Relaxed crystal structures

VMn2 (I4/mmm), relaxed in r2SCAN:
{"group": "I4/mmm", "cell": {"a": 3.089, "c": 8.794}, "sites": [["Mn", "4e", 0, 0, 0.3373], ["V", "2a", 0, 0, 0]]}

VMn2 (I4/mmm), relaxed in PBEsol:
{"group": "I4/mmm", "cell": {"a": 2.811, "c": 8.425}, "sites": [["Mn", "4e", 0, 0, 0.3356], ["V", "2a", 0, 0, 0]]}
